Relaxed point defects in N2MgLi4 (P63mc)

Each is one defect in a periodic cell, named by the atoms that it adds and removes. Nearby atoms may have rearranged, and its site needn't be the most stable one. Unless it was free, the lattice is the bulk crystal's, which may come from another functional.

One interstitial Mg atom (Li72Mg19N36, charge +2), loosely relaxed in r2SCAN:
127
Lattice="10.5345 0 0 5.2673 9.1232 0 0 0 12.1052" pbc="T T T"
N 5.329 3.072 0.017
N 8.728 3.08 0.016
N 7.011 6.01 0.016
N 10.537 6.092 0.002
N 12.294 9.106 0.002
N 3.427 0.039 0.076
N 0.068 0.068 0.073
N 1.76 2.946 0.069
Mg 3.665 2.107 0.636
Mg 12.275 5.02 0.612
Mg 6.996 7.933 0.617
Mg 10.502 8.144 0.647
Mg 14.093 8.115 0.625
Mg 7.026 1.975 0.66
Mg 10.397 2.133 0.666
Mg 5.221 5.088 0.693
Mg 8.814 5.097 0.673
Li 1.761 1.005 0.981
Li 10.453 0.084 2.094
Li 1.865 3.072 2.093
Li 8.532 3.103 2.089
Li 5.445 3.212 2.086
Li 7.087 5.855 2.086
Li 13.865 6.07 2.053
Li 10.615 6.23 2.051
Li 8.729 9.015 2.095
Li 12.392 8.998 2.057
Li 5.28 1.028 2.603
Li 10.506 4.085 2.613
Li 5.259 7.075 2.606
N 3.504 1.953 2.929
N 6.977 2.024 2.941
N 10.592 2.082 2.929
N 8.792 5.04 2.943
N 5.285 5.106 2.941
N 12.247 5.059 2.919
N 14.075 8.083 2.923
N 6.951 8.151 2.927
N 10.537 8.152 2.917
Li 8.755 7.081 3.143
Li 8.766 1.048 3.164
Li 3.535 4.054 3.153
Li 12.285 7.106 3.211
Li 7.018 4.061 3.383
Mg 1.745 1.019 3.519
Li 6.764 0.186 4.11
Li 5.248 2.702 4.125
Li 9.088 3.199 4.13
Li 10.49 5.803 4.108
Li 3.799 6.2 4.104
Li 6.744 6.261 4.125
Li 3.99 0.118 4.163
Li 11.934 3.406 4.168
Li 5.126 8.634 4.171
Li 7.155 2.101 5.208
Li 5.258 4.923 5.22
Li 8.654 5.154 5.209
Li 12.411 5.245 5.197
Li 10.602 7.932 5.24
Li 13.829 8.134 5.198
Li 10.483 1.91 5.3
Li 3.429 2.136 5.265
Li 7.157 8.125 5.269
N 0.024 0 6.045
N 3.507 0.007 6.047
N 1.75 3.014 6.042
N 5.256 3.039 6.061
N 8.791 3.022 6.065
N 7.026 6.087 6.062
N 10.549 6.078 6.069
N 14.042 6.093 6.063
N 12.28 9.107 6.068
Mg 5.27 1.013 6.685
Mg 10.544 4.064 6.685
Mg 5.262 7.101 6.681
Mg 1.768 1.002 6.762
Mg 8.77 0.979 6.761
Mg 7.032 4.045 6.768
Mg 3.488 4.065 6.754
Mg 8.791 7.097 6.763
Mg 12.295 7.087 6.803
Li 0.04 0.003 8.116
Li 3.53 0.035 8.116
Li 5.234 3.022 8.092
Li 8.858 3.019 8.093
Li 12.244 2.984 8.114
Li 3.591 6.08 8.097
Li 6.982 6.102 8.093
Li 10.514 6.066 8.101
Li 12.232 9.121 8.1
Li 12.298 5.063 8.935
N 1.766 1.001 8.972
N 5.268 1.008 8.993
N 8.776 0.991 8.996
Li 7.031 1.998 8.979
N 7.027 4.043 8.989
N 3.5 4.068 8.99
N 10.552 4.056 8.99
Li 8.799 5.06 9.015
N 5.264 7.096 8.986
N 8.788 7.086 8.995
N 12.29 7.09 8.989
Li 14.048 8.101 8.985
Li 3.519 2.044 9.108
Li 5.261 5.061 9.08
Li 7.037 8.084 9.08
Li 10.53 8.099 9.07
Li 10.526 2.012 9.153
Li 10.64 6.081 10.15
Li 13.891 6.116 10.144
Li 5.415 3.053 10.161
Li 8.608 3.085 10.161
Li 12.314 3.183 10.2
Li 7.088 5.966 10.16
Li 5.212 9.02 10.205
Li 8.775 9.111 10.203
Li 12.35 9.058 10.151
Li 1.713 1.061 11.024
Li 5.337 1.009 11.143
Li 10.432 4.068 11.144
Li 5.25 6.931 11.124
Li 8.763 1.042 11.188
Li 3.618 4.098 11.162
Li 8.827 7.038 11.169
Li 12.271 7.113 11.338
Li 7.014 4.065 11.416
N 14.036 6.078 12.102

N in place of one Li atom (Li71Mg18N37, charge +2), relaxed in r2SCAN:
126
Lattice="10.5345 0 0 5.2673 9.1232 0 0 0 12.1052" pbc="T T T"
N 10.534 0.025 0.001
N 1.753 3.03 0.009
N 5.267 3.039 0.021
N 8.78 3.032 0.007
Mg 5.266 5.114 0.649
Mg 10.531 8.081 0.576
Mg 3.513 1.984 0.7
Mg 7.019 1.982 0.703
Mg 10.533 2.011 0.676
Mg 8.783 5.08 0.656
Mg 12.282 5.076 0.662
Mg 7.011 8.066 0.714
Mg 14.059 8.065 0.715
Li 10.542 0.071 2.042
Li 1.777 3.04 2.033
Li 8.757 3.049 2.032
Li 5.268 3.099 2.032
Li 10.534 6.13 2.01
Li 8.8 9.033 2.026
Li 12.261 9.025 2.024
Li 7.091 6.007 2.055
Li 13.972 6.006 2.057
Li 5.262 7.093 2.717
Li 5.266 1.015 2.924
N 3.509 2.014 2.935
N 7.027 2.015 2.93
N 10.533 2.025 2.909
Li 10.528 4.045 2.902
N 8.792 5.047 2.885
N 12.272 5.044 2.89
N 5.266 5.086 2.916
N 6.995 8.082 2.914
N 10.531 8.092 2.885
N 14.068 8.081 2.917
Li 1.752 0.993 3.004
Li 8.777 0.991 2.981
Li 3.508 4.052 3.049
Li 7.019 4.053 3.049
Li 8.75 7.076 3.077
Li 12.306 7.074 3.083
Li 3.536 0.071 4.09
Li 7.015 0.079 4.089
Li 5.265 2.984 4.117
Li 8.82 2.996 4.085
Li 12.235 3.019 4.086
Li 10.526 5.988 4.052
Li 3.786 6.18 4.102
Li 6.745 6.179 4.102
Li 5.257 8.893 4.081
Li 8.598 5.121 5.018
Li 12.461 5.133 5.024
Li 10.532 1.846 5.071
Li 10.54 8.082 5.084
Li 3.498 2.056 5.202
Li 7.026 2.052 5.218
Li 7.059 8.126 5.17
Li 14.001 8.118 5.177
Li 5.261 4.973 5.298
N 1.747 3.016 6.049
N 8.784 3.013 6.047
N 7.018 6.068 6.049
N 10.537 6.085 5.988
N 5.269 9.095 6.042
N 8.766 9.101 6.033
N 12.302 9.101 6.033
N 5.266 3.037 6.094
N 3.519 6.07 6.051
Mg 10.534 4.059 6.27
Mg 8.79 7.072 6.619
Mg 12.283 7.07 6.629
Mg 1.738 0.98 6.663
Mg 5.264 0.957 6.669
Mg 8.802 0.977 6.664
Mg 5.272 7.094 6.695
Mg 3.461 4.059 6.758
Mg 7.073 4.06 6.753
Li 10.525 6.046 7.996
Li 12.399 9.066 8.046
Li 10.541 0.013 8.148
Li 1.688 2.924 8.071
Li 5.275 2.919 8.063
Li 8.835 2.93 8.07
Li 7.082 6.24 8.093
Li 14.002 6.241 8.094
Li 8.66 9.055 8.051
Li 5.275 4.989 8.639
N 10.538 4.203 8.744
Li 10.536 8.15 8.711
N 1.817 1.027 8.946
N 5.268 0.965 8.934
N 8.722 1.016 8.949
N 5.273 6.968 8.947
N 8.839 7.1 8.929
N 12.241 7.107 8.93
Li 3.578 1.978 8.959
Li 6.962 1.973 8.972
N 3.501 4.005 9.001
N 7.042 4 8.998
Li 8.61 5.153 9.272
Li 12.474 5.159 9.267
Li 6.9 8.141 9.317
Li 14.196 8.141 9.321
N 10.527 3.213 9.436
Li 10.539 1.215 9.906
Li 8.986 9.088 10.142
Li 12.088 9.07 10.141
Li 2.003 2.787 10.218
Li 8.531 2.785 10.219
Li 5.264 3.191 10.158
Li 3.91 5.862 10.191
Li 6.633 5.859 10.185
Li 10.539 6.545 10.178
Li 5.279 7.398 11.135
Li 8.61 7.046 11.199
Li 12.464 7.044 11.214
Li 1.787 0.823 11.309
Li 8.752 0.817 11.307
Li 5.276 1.118 11.25
Li 3.497 4.003 11.365
Li 7.04 4.002 11.363
Li 10.54 4.026 11.42
N 10.534 6.035 12.038
N 3.511 6.065 12.103
N 7.02 6.069 12.099
N 8.763 9.088 12.095
N 12.303 9.087 12.094

N in place of one Li atom (Li71Mg18N37, charge -2), loosely relaxed in r2SCAN:
126
Lattice="10.5345 0 0 5.2673 9.1232 0 0 0 12.1052" pbc="T T T"
N 7.052 6.059 0.011
N 14.016 6.056 0.013
N 8.782 9.06 0.007
N 12.285 9.061 0.004
N 1.762 3.032 0.147
N 8.769 3.03 0.145
N 10.533 6.084 0.138
N 5.266 9.084 0.066
Mg 3.473 1.942 0.625
Mg 7.061 1.939 0.63
Mg 5.266 5.127 0.584
Mg 10.532 1.975 0.725
Mg 8.783 5.069 0.71
Mg 12.287 5.069 0.715
Mg 7.006 8.075 0.655
Mg 10.535 8.096 0.656
Mg 14.059 8.074 0.652
Li 5.266 3.148 1.993
Li 10.535 0.068 2.084
Li 1.892 2.954 2.082
Li 8.637 2.961 2.08
Li 7.1 5.997 2.074
Li 13.966 5.995 2.072
Li 10.531 6.215 2.092
Li 8.688 9.02 2.063
Li 12.378 9.016 2.061
Li 5.266 1.01 2.613
Li 10.53 4.023 2.587
Li 5.262 7.078 2.594
N 3.55 1.965 2.925
N 6.983 1.967 2.924
N 10.534 2.025 2.945
N 8.798 5.033 2.944
N 12.265 5.031 2.946
N 5.265 5.104 2.904
N 6.98 8.053 2.924
N 10.533 8.146 2.926
N 14.082 8.054 2.926
Li 1.756 0.98 3.168
Li 8.772 0.981 3.161
Li 3.527 4.03 3.164
Li 6.998 4.031 3.166
Li 8.763 7.075 3.185
Li 12.297 7.073 3.184
Li 3.803 0.146 4.103
Li 6.741 0.139 4.101
Li 5.265 2.697 4.097
Li 9.037 3.162 4.071
Li 12.03 3.163 4.074
Li 10.532 5.719 4.075
Li 3.817 6.234 4.109
Li 6.711 6.235 4.111
Li 5.263 8.742 4.104
Li 10.53 1.801 5.091
Li 8.605 5.145 5.097
Li 12.458 5.146 5.102
Li 10.533 7.926 5.125
Li 3.366 2.053 5.159
Li 7.164 2.054 5.159
Li 5.262 4.924 5.224
Li 7.146 8.17 5.177
Li 13.922 8.164 5.182
N 1.792 2.985 5.95
N 8.746 2.985 5.946
N 10.537 6.096 5.945
N 5.267 3.018 6.043
N 3.516 6.058 6.037
N 7.019 6.057 6.037
N 5.27 9.087 6.013
N 8.777 9.091 6.034
N 12.294 9.093 6.033
Mg 10.534 4.016 6.422
Mg 5.268 0.976 6.639
Mg 3.494 4.019 6.719
Mg 7.045 4.018 6.714
Mg 5.268 7.114 6.727
Mg 8.787 7.067 6.714
Mg 12.285 7.072 6.718
Mg 1.712 0.968 6.751
Mg 8.825 0.968 6.752
Li 8.835 3.021 7.99
Li 12.231 3.029 7.992
Li 10.535 5.985 7.99
Li 3.537 0.002 8.083
Li 7 0.008 8.083
Li 5.275 2.952 8.068
Li 7.054 6.047 8.086
Li 14.019 6.048 8.087
N 10.535 4.018 8.338
Li 10.539 0.015 8.509
N 1.807 1.014 8.928
N 8.734 1.011 8.927
Li 5.271 5.028 8.949
N 5.271 7.003 8.921
N 8.777 7.051 8.948
N 12.3 7.057 8.95
N 5.267 0.991 8.98
Li 3.479 2.049 9.044
N 3.515 4.038 8.955
N 7.025 4.035 8.956
Li 8.885 4.965 9.05
Li 7.065 2.046 9.063
Li 10.537 2.102 9.078
Li 12.192 4.969 9.058
Li 10.537 8.016 9.082
Li 7.017 8.068 9.066
Li 14.066 8.072 9.061
N 10.54 4.005 9.795
Li 5.259 3.082 10.147
Li 3.498 0.047 10.165
Li 7.041 0.019 10.162
Li 3.52 5.962 10.155
Li 7.022 5.95 10.154
Li 12.231 3.047 10.321
Li 8.847 3.057 10.323
Li 10.526 5.93 10.321
Li 1.438 0.817 10.996
Li 9.095 0.822 10.996
Li 5.276 7.375 10.981
Li 5.276 1.002 11.2
Li 8.761 7.079 11.227
Li 12.306 7.067 11.232
Li 3.485 4.01 11.33
Li 7.047 4.001 11.324
Li 10.539 4.003 11.554
N 5.268 3.016 12.094

N in place of one Li atom (Li71Mg18N37, charge -4), relaxed in r2SCAN:
126
Lattice="10.5345 0 0 5.2673 9.1232 0 0 0 12.1052" pbc="T T T"
N 10.528 6.067 0.043
Mg 10.531 1.767 0.087
N 8.738 3.229 0.148
N 12.329 3.21 0.102
N 5.253 8.843 0.189
Mg 3.401 2.026 0.594
Mg 7.126 2.033 0.574
Mg 5.237 4.915 0.59
Mg 7.11 8.17 0.555
Mg 13.946 8.162 0.561
Mg 12.445 5.192 0.731
Mg 10.523 8.045 0.665
Mg 8.611 5.214 0.75
Li 6.86 0.026 2.028
Li 3.637 0.066 2.004
Li 5.279 2.716 2.017
Li 11.918 3.074 1.972
Li 9.152 3.179 2.001
Li 3.778 6.296 2.048
Li 6.65 6.294 2.007
Li 10.563 5.976 2.065
Li 5.29 8.765 2.053
Li 8.859 1.054 2.558
Li 3.442 3.971 2.635
Li 7.086 3.987 2.721
Li 1.676 0.997 2.863
N 3.512 1.957 2.895
N 7.024 1.951 2.894
N 5.245 5.065 2.87
Li 8.691 7.075 2.884
N 7.015 8.093 2.919
N 10.491 8.067 2.851
N 14.053 8.161 2.933
N 8.806 5.09 2.957
N 12.294 5.072 2.951
N 10.522 2.096 3.071
Li 12.338 7.109 3.069
Li 5.274 0.961 3.316
Li 10.541 4.111 3.412
Li 5.237 7.132 3.52
Li 7.38 0.152 4.043
Li 8.726 2.788 4.024
Li 1.863 2.931 4.028
Li 8.629 9.042 4.027
Li 10.342 0.304 4.058
Li 5.227 3.398 4.09
Li 3.491 5.661 4.116
Li 7.084 5.82 4.094
Li 10.415 6.313 4.079
Li 3.584 1.99 5.094
Li 6.926 2.093 5.116
Li 8.854 4.955 5.112
Li 12.157 5.031 5.129
Li 14.055 7.982 5.121
Li 6.926 8.085 5.064
Li 10.592 8.238 5.126
Li 10.569 2.116 5.224
Li 5.288 5.135 5.619
N 10.543 0.025 5.93
N 8.818 3.027 5.941
N 8.864 9.114 5.923
N 12.248 9.098 5.919
N 12.248 3.029 5.965
N 10.535 6.076 5.982
N 5.279 3.085 6.055
N 3.542 6.074 6.066
N 6.999 6.082 6.071
Mg 1.817 0.972 6.64
Mg 8.741 0.983 6.634
Mg 8.769 7.079 6.61
Mg 5.289 1.072 6.7
Mg 12.3 7.062 6.662
Mg 3.352 3.965 6.757
Mg 7.204 3.973 6.784
Mg 10.521 4.058 6.762
Mg 5.278 7.321 6.83
Li 8.913 9.065 7.974
Li 12.201 9.058 7.972
Li 5.273 3.292 8.06
Li 3.67 6.001 8.065
Li 6.891 6 8.068
Li 10.513 6.157 8.064
Li 10.545 0.629 8.586
N 8.449 0.82 8.642
Li 9.441 2.534 8.633
Li 11.745 2.576 8.568
N 2.109 0.817 8.66
Li 3.529 2.085 8.83
Li 7.072 2.109 8.828
N 10.532 4.33 8.814
Li 12.34 5.027 8.81
Li 7.055 8.095 8.818
N 5.286 0.999 8.925
N 3.592 4.12 8.941
Li 8.731 5.021 8.852
N 8.792 7.074 8.942
N 12.291 7.066 8.935
Li 14.059 8.103 8.884
N 6.944 4.122 8.964
N 5.288 7.079 9.005
Li 10.546 8.053 9.111
Li 5.273 5.089 9.321
Li 3.5 0.04 10.015
Li 6.982 0.101 10.008
Li 5.304 2.857 10.12
Li 10.542 5.822 10.128
Li 7.061 6.23 10.129
Li 13.972 6.175 10.13
N 10.544 1.872 10.196
Li 9.323 3.362 10.4
Li 11.591 3.442 10.358
Li 5.428 8.97 10.421
Li 8.858 1.138 10.502
Li 1.782 1.365 10.53
Li 3.384 3.989 11.044
Li 7.123 4.062 11.093
Li 8.886 7.112 11.101
Li 12.196 7.136 11.105
Li 5.251 0.947 11.307
Li 5.245 7.01 11.426
N 5.259 2.937 12.09
Li 10.521 4.12 12.082
N 3.549 6.108 12.095
N 6.956 6.098 12.092
N 8.84 9.112 12.054
N 12.216 9.11 12.057

N in place of one Li atom (Li71Mg18N37, charge +1, atomic moments summing to 0.7 μB), loosely relaxed in r2SCAN:
126
Lattice="10.5345 0 0 5.2673 9.1232 0 0 0 12.1052" pbc="T T T"
N 10.532 0.004 0.035
N 1.744 3.019 0.023
N 5.261 3.036 0.018
N 14.025 6.049 0.001
N 8.764 3.017 0.053
Mg 5.26 5.126 0.633
Mg 10.527 8.085 0.554
Mg 3.502 1.966 0.678
Mg 7.02 1.962 0.696
Mg 10.524 1.994 0.695
Mg 8.782 5.068 0.66
Mg 12.268 5.059 0.66
Mg 14.072 8.048 0.703
Mg 7 8.054 0.717
Li 1.798 3.032 2.038
Li 8.719 3.037 2.049
Li 5.256 3.114 2.026
Li 10.533 6.148 2.008
Li 8.786 9.013 2.022
Li 12.276 8.991 2.023
Li 10.535 0.056 2.053
Li 7.086 5.995 2.059
Li 13.962 5.993 2.058
Li 5.261 7.095 2.725
Li 5.263 1.009 2.851
N 3.513 2.007 2.926
N 7.013 2.005 2.944
N 10.53 2.009 2.934
Li 10.524 4.031 2.872
N 8.788 5.04 2.899
N 12.267 5.035 2.897
N 5.262 5.088 2.916
N 6.997 8.077 2.924
N 10.531 8.095 2.877
N 14.063 8.073 2.922
Li 1.757 0.988 3.008
Li 8.765 0.985 2.996
Li 3.513 4.045 3.077
Li 7.008 4.043 3.081
Li 8.751 7.071 3.1
Li 12.303 7.068 3.109
Li 10.531 5.944 4.048
Li 3.578 0.102 4.084
Li 6.96 0.109 4.089
Li 5.272 2.895 4.122
Li 8.862 3 4.104
Li 12.21 3.019 4.093
Li 3.792 6.189 4.108
Li 6.744 6.175 4.11
Li 5.26 8.933 4.088
Li 8.618 5.118 5.035
Li 12.459 5.12 5.04
Li 10.555 1.874 5.125
Li 10.53 8.054 5.08
Li 7.058 2.05 5.243
Li 3.467 2.06 5.22
Li 7.069 8.146 5.156
Li 13.994 8.144 5.162
Li 5.247 4.934 5.289
N 1.744 2.997 6.05
N 7.024 6.053 6.046
N 10.534 6.117 5.97
N 5.271 9.091 6.046
N 8.777 9.108 6.022
N 12.312 9.113 6.033
N 5.263 3.026 6.1
N 8.806 3.019 6.064
N 3.52 6.058 6.053
Mg 10.556 4.097 6.343
Mg 8.774 7.09 6.619
Mg 12.295 7.085 6.622
Mg 1.748 0.959 6.698
Mg 5.266 0.956 6.67
Mg 8.816 0.974 6.695
Mg 5.279 7.083 6.674
Mg 3.443 4.043 6.788
Mg 7.076 4.051 6.759
Li 10.511 6.131 7.974
Li 5.304 2.913 8.072
Li 8.859 2.943 8.09
Li 12.103 2.887 8.09
Li 7.081 6.226 8.092
Li 14.015 6.239 8.093
Li 8.67 9.048 8.061
Li 12.369 9.092 8.051
Li 5.312 9.062 8.173
N 10.554 4.311 8.622
Li 5.279 4.993 8.661
Li 10.529 8.164 8.805
N 1.842 0.986 8.931
N 5.291 0.985 8.948
Li 3.561 1.991 8.939
N 5.276 6.974 8.94
N 8.832 7.107 8.918
N 12.253 7.12 8.927
N 8.726 1.009 8.951
Li 6.994 1.996 9.028
N 3.517 4.02 9.017
N 7.048 4.015 8.996
Li 8.682 5.135 9.182
Li 12.442 5.134 9.182
Li 6.967 8.12 9.275
Li 14.186 8.141 9.302
N 10.472 3.393 9.453
Li 10.568 1.355 9.745
Li 3.635 0.005 10.133
Li 1.959 2.805 10.209
Li 5.245 3.203 10.157
Li 6.693 5.849 10.179
Li 3.881 5.859 10.192
Li 10.525 6.448 10.159
Li 12.119 9.071 10.151
Li 8.613 2.86 10.252
Li 5.3 7.423 11.086
Li 5.268 1.116 11.22
Li 8.626 7.048 11.187
Li 12.444 7.028 11.206
Li 1.735 0.809 11.276
Li 8.795 0.822 11.286
Li 3.477 3.997 11.354
Li 7.037 3.987 11.375
Li 10.517 3.995 11.415
N 10.529 6.034 12.048
N 7.028 6.061 12.104
N 8.748 9.076 12.095
N 12.313 9.072 12.094

N in place of one Li atom (Li71Mg18N37, charge -1, atomic moments summing to 0.7 μB), relaxed in r2SCAN:
126
Lattice="10.5345 0 0 5.2673 9.1232 0 0 0 12.1052" pbc="T T T"
N 7.048 6.062 0.013
N 14.018 6.058 0.015
N 8.777 9.065 0.005
N 12.293 9.067 0.003
N 8.78 3.047 0.113
N 12.289 3.048 0.113
N 10.532 6.08 0.11
N 5.265 9.086 0.078
Mg 3.469 1.948 0.626
Mg 7.064 1.95 0.629
Mg 5.268 5.128 0.591
Mg 10.535 8.098 0.649
Mg 10.533 1.979 0.724
Mg 8.781 5.079 0.713
Mg 12.283 5.079 0.717
Mg 7.008 8.075 0.674
Mg 14.06 8.072 0.676
Li 5.266 3.149 1.994
Li 10.536 0.073 2.089
Li 1.882 2.973 2.073
Li 8.648 2.978 2.072
Li 7.097 5.992 2.077
Li 13.969 5.99 2.076
Li 10.531 6.212 2.085
Li 8.695 9.027 2.06
Li 12.368 9.026 2.06
Li 5.264 1.015 2.621
Li 10.53 4.026 2.62
Li 5.262 7.082 2.604
N 3.541 1.974 2.921
N 6.989 1.975 2.919
N 10.533 2.03 2.945
N 8.799 5.035 2.941
N 12.265 5.033 2.942
N 5.265 5.107 2.905
N 6.983 8.057 2.927
N 10.533 8.144 2.923
N 14.08 8.058 2.928
Li 1.756 0.985 3.149
Li 8.77 0.985 3.144
Li 3.529 4.031 3.157
Li 6.996 4.033 3.158
Li 8.761 7.078 3.17
Li 12.298 7.078 3.168
Li 3.789 0.143 4.1
Li 6.746 0.141 4.1
Li 5.265 2.707 4.097
Li 9.018 3.153 4.079
Li 12.048 3.152 4.081
Li 10.533 5.74 4.075
Li 3.815 6.237 4.107
Li 6.715 6.238 4.108
Li 5.264 8.749 4.103
Li 10.529 1.794 5.087
Li 8.603 5.152 5.087
Li 12.461 5.154 5.091
Li 10.532 7.926 5.123
Li 3.366 2.05 5.173
Li 7.163 2.053 5.173
Li 5.264 4.925 5.204
Li 7.147 8.171 5.159
Li 13.918 8.17 5.157
N 1.785 2.995 5.982
N 5.269 3.017 6.043
N 8.753 2.995 5.98
N 3.517 6.062 6.036
N 7.017 6.061 6.036
N 10.535 6.083 5.964
N 5.269 9.088 6.015
N 8.774 9.092 6.036
N 12.296 9.093 6.036
Mg 10.536 4.013 6.398
Mg 5.268 0.974 6.63
Mg 1.709 0.952 6.749
Mg 8.826 0.951 6.748
Mg 3.503 4.029 6.705
Mg 7.035 4.029 6.705
Mg 5.267 7.116 6.707
Mg 8.781 7.07 6.705
Mg 12.29 7.073 6.707
Li 1.75 2.979 8
Li 8.789 2.975 8
Li 10.54 6.02 7.996
Li 6.994 0.005 8.078
Li 5.274 2.947 8.057
Li 3.507 6.067 8.078
Li 7.028 6.07 8.076
Li 8.809 9.122 8.078
N 10.541 3.973 8.378
Li 5.27 9.097 8.512
N 1.813 1.022 8.942
N 8.727 1.02 8.94
Li 5.272 5.008 8.927
N 5.27 6.995 8.933
N 8.79 7.031 8.947
N 5.268 0.986 8.98
Li 3.513 2.032 9.033
N 3.503 4.03 8.951
N 7.038 4.031 8.952
N 12.283 7.036 8.95
Li 7.03 2.032 9.05
Li 10.537 2.03 9.082
Li 8.786 5.024 9.074
Li 12.283 5.021 9.076
Li 10.536 8.033 9.078
Li 7.032 8.071 9.082
Li 14.048 8.073 9.077
N 10.545 3.971 9.743
Li 7.026 0.041 10.168
Li 3.513 0.062 10.17
Li 5.258 3.082 10.157
Li 3.593 5.976 10.169
Li 6.944 5.973 10.169
Li 1.758 2.954 10.294
Li 8.793 2.957 10.296
Li 10.541 5.996 10.296
Li 1.457 0.784 11.032
Li 9.074 0.785 11.031
Li 5.271 7.398 11.012
Li 5.276 1.01 11.219
Li 8.743 7.081 11.238
Li 12.331 7.077 11.245
Li 3.483 4.021 11.34
Li 7.053 4.016 11.333
Li 10.54 4 11.548
N 5.267 3.02 12.096

N in place of one Li atom (Li71Mg18N37, charge -3, atomic moments summing to 0.7 μB), relaxed in r2SCAN:
126
Lattice="10.5345 0 0 5.2673 9.1232 0 0 0 12.1052" pbc="T T T"
N 6.945 6.075 0.019
N 10.528 6.05 0.029
Mg 10.402 1.756 0.176
N 8.683 3.212 0.193
N 5.254 8.827 0.199
Mg 3.371 2.01 0.515
Mg 5.152 4.899 0.609
Mg 7.115 8.164 0.556
Mg 7.07 2.054 0.687
Mg 12.388 5.079 0.665
Mg 10.544 8.037 0.659
Mg 13.961 8.122 0.661
Mg 8.639 5.206 0.766
Li 11.941 2.966 1.916
Li 3.66 0.122 1.99
Li 5.207 2.734 2.028
Li 9.181 3.218 2.023
Li 6.578 6.283 1.979
Li 10.625 5.957 2.066
Li 3.603 6.192 2.077
Li 5.318 8.84 2.074
Li 12.135 9.116 2.072
Li 8.817 1.077 2.595
Li 3.456 3.945 2.693
Li 7.087 4.032 2.736
Li 8.691 7.073 2.705
N 3.48 1.962 2.856
N 6.988 1.974 2.942
N 12.342 5.041 2.898
N 5.211 5.051 2.875
N 7.01 8.046 2.948
N 10.477 8.071 2.863
N 14.018 8.172 2.935
Li 1.717 0.959 2.973
N 8.842 5.099 2.979
N 10.52 2.07 3.056
Li 12.303 7.093 3.145
Li 5.258 0.97 3.318
Li 10.588 4.121 3.385
Li 5.185 7.118 3.428
Li 8.736 2.826 4.047
Li 1.882 2.972 4.013
Li 8.71 8.871 4.031
Li 7.373 0.171 4.087
Li 10.304 0.298 4.079
Li 5.339 3.361 4.085
Li 3.546 5.631 4.126
Li 7.181 5.995 4.06
Li 10.237 6.353 4.084
Li 3.581 1.944 5.04
Li 8.81 4.95 5.132
Li 12.157 5.091 5.091
Li 14.083 7.975 5.128
Li 6.9 8.118 5.058
Li 6.969 2.101 5.167
Li 10.602 2.126 5.22
Li 10.649 8.221 5.184
Li 5.389 5.165 5.507
N 3.613 0.006 5.938
N 0.038 0.036 5.956
N 8.849 3.03 5.99
N 1.766 3.056 5.976
N 5.345 3.092 6.045
N 3.593 6.104 6.039
N 10.566 6.12 5.974
N 12.301 9.118 5.985
N 7.045 6.086 6.082
Mg 1.832 0.975 6.637
Mg 3.482 4.019 6.636
Mg 8.784 7.109 6.626
Mg 8.803 0.992 6.659
Mg 5.298 1.08 6.702
Mg 10.544 4.102 6.718
Mg 12.342 7.074 6.683
Mg 7.216 3.992 6.82
Mg 5.323 7.299 6.827
Li 3.698 5.97 8.04
Li 10.541 6.162 8.045
Li 8.885 9.118 8.001
Li 12.231 9.1 8
Li 1.776 2.948 8.113
Li 5.276 3.231 8.057
Li 6.977 6.054 8.103
Li 9.484 2.657 8.545
Li 10.672 0.811 8.611
N 8.537 0.854 8.741
N 2.096 0.964 8.703
N 3.588 4.098 8.825
N 10.6 4.327 8.772
Li 14.107 8.108 8.787
N 5.329 1.003 8.929
Li 7.1 2.097 8.856
Li 8.777 5.039 8.9
Li 12.383 5.103 8.887
N 8.774 7.101 8.926
N 12.312 7.119 8.942
Li 7.013 8.168 8.89
Li 3.608 2.083 8.959
N 6.999 4.093 9.036
N 5.283 7.059 9.02
Li 10.521 8.061 9.08
Li 5.285 5.057 9.26
Li 11.406 3.153 10.045
Li 12.225 9.074 10.003
Li 3.502 0.078 10.065
Li 10.602 5.826 10.128
Li 14.075 6.288 10.13
Li 5.424 2.873 10.157
Li 7.024 6.216 10.158
N 10.215 1.739 10.256
Li 8.933 3.199 10.396
Li 15.623 8.898 10.405
Li 1.591 1.267 10.584
Li 8.547 1.037 10.829
Li 3.269 3.96 10.885
Li 8.902 7.107 11.092
Li 7.051 4.125 11.234
Li 12.26 7.082 11.171
Li 5.294 0.948 11.318
Li 5.267 6.993 11.505
Li 10.461 4.09 11.796
N 12.205 3.08 12.037
N 6.998 0.005 12.068
N 5.235 2.931 12.101
N 14.029 6.083 12.091
N 8.86 9.086 12.056
